Relaxed structures: I4/mmm In(001) on P42/mnm IrO2(100)

4 cells of In(001) on 3 of IrO2(100), with [110] along [010]; the film is strained by +1.3% and −4.4% in the plane and +3.6% along its normal. The learned potential PET-MAD placed the film on the substrate, for up to three pairs of terminations. DFT then relaxed up to 6 Å on each side of the interface, with the rest of the substrate held and the rest of the film rigid, and the same atoms of each slab alone.

The interface (In20Ir18O36), relaxed in r2SCAN+rVV10:
74
Lattice="0 4.4701 0 -9.4765 0 0 0 0 38.4" pbc="T T F"
O -6.319 1.662 7.101
O -3.161 1.662 7.101
O -0.002 1.662 7.101
Ir -7.901 2.199 8.103
Ir -4.742 2.199 8.103
Ir -1.583 2.199 8.103
O -6.321 3.123 8.952
O -3.162 3.123 8.952
O -0.003 3.123 8.952
O -7.897 0.891 9.502
O -4.738 0.891 9.502
O -1.579 0.891 9.502
Ir -6.317 0.009 10.345
Ir -3.158 0.009 10.345
Ir 0 0.009 10.345
O -7.897 3.613 11.216
O -4.738 3.613 11.216
O -1.579 3.613 11.216
O -6.318 1.378 11.735
O -3.159 1.378 11.735
O -0.001 1.378 11.735
Ir -7.897 2.235 12.602
Ir -4.738 2.235 12.602
Ir -1.579 2.235 12.602
O -6.318 3.09 13.457
O -3.159 3.09 13.457
O 0 3.09 13.457
O -7.897 0.855 13.982
O -4.738 0.855 13.982
O -1.579 0.855 13.982
Ir -6.317 0.002 14.841
Ir 0 0.002 14.841
Ir -3.159 4.469 14.841
O -7.897 3.623 15.695
O -4.734 3.613 15.7
O -1.583 3.613 15.7
O -9.473 1.389 16.215
O -6.32 1.389 16.215
O -3.158 1.375 16.229
Ir -4.74 2.242 17.083
Ir -1.576 2.242 17.083
Ir -7.896 2.252 17.073
O -6.314 3.095 17.933
O -0.002 3.095 17.933
O -3.158 3.057 17.973
O -7.897 0.876 18.463
O -4.762 0.941 18.502
O -1.555 0.941 18.502
Ir -3.158 0.131 19.331
Ir -6.307 0.038 19.374
Ir -0.01 0.038 19.374
O -7.897 3.574 20.22
O -4.653 3.625 20.333
O -1.664 3.626 20.334
In -7.896 1.664 20.923
In -3.157 2.164 20.952
In -5.445 0.44 21.996
In -0.868 0.439 21.997
In -7.892 0.588 24.015
In -3.155 0.631 24.012
In -5.583 2.821 24.082
In -0.722 2.821 24.084
In -5.522 0.658 26.392
In -0.783 0.658 26.392
In -7.891 2.893 26.392
In -3.152 2.893 26.392
In -7.892 0.652 28.787
In -3.153 0.652 28.787
In -5.522 2.887 28.787
In -0.784 2.887 28.787
In -5.523 0.655 31.201
In -0.785 0.655 31.201
In -7.892 2.89 31.201
In -3.154 2.89 31.201

The strained slab of I4/mmm In(001) alone (In20), relaxed in r2SCAN+rVV10:
20
Lattice="0 4.4701 0 -9.4765 0 0 0 0 23.04" pbc="T T F"
In -5.528 0.593 6.712
In -0.789 0.593 6.712
In -7.897 2.828 6.712
In -3.159 2.828 6.712
In -7.896 0.591 9.127
In -3.158 0.591 9.127
In -5.527 2.826 9.127
In -0.789 2.826 9.127
In -5.525 0.593 11.519
In -0.787 0.593 11.519
In -7.894 2.828 11.519
In -3.156 2.828 11.519
In -7.895 0.587 13.913
In -3.157 0.587 13.913
In -5.526 2.822 13.913
In -0.788 2.822 13.913
In -5.527 0.59 16.327
In -0.788 0.59 16.327
In -7.896 2.825 16.327
In -3.157 2.825 16.327
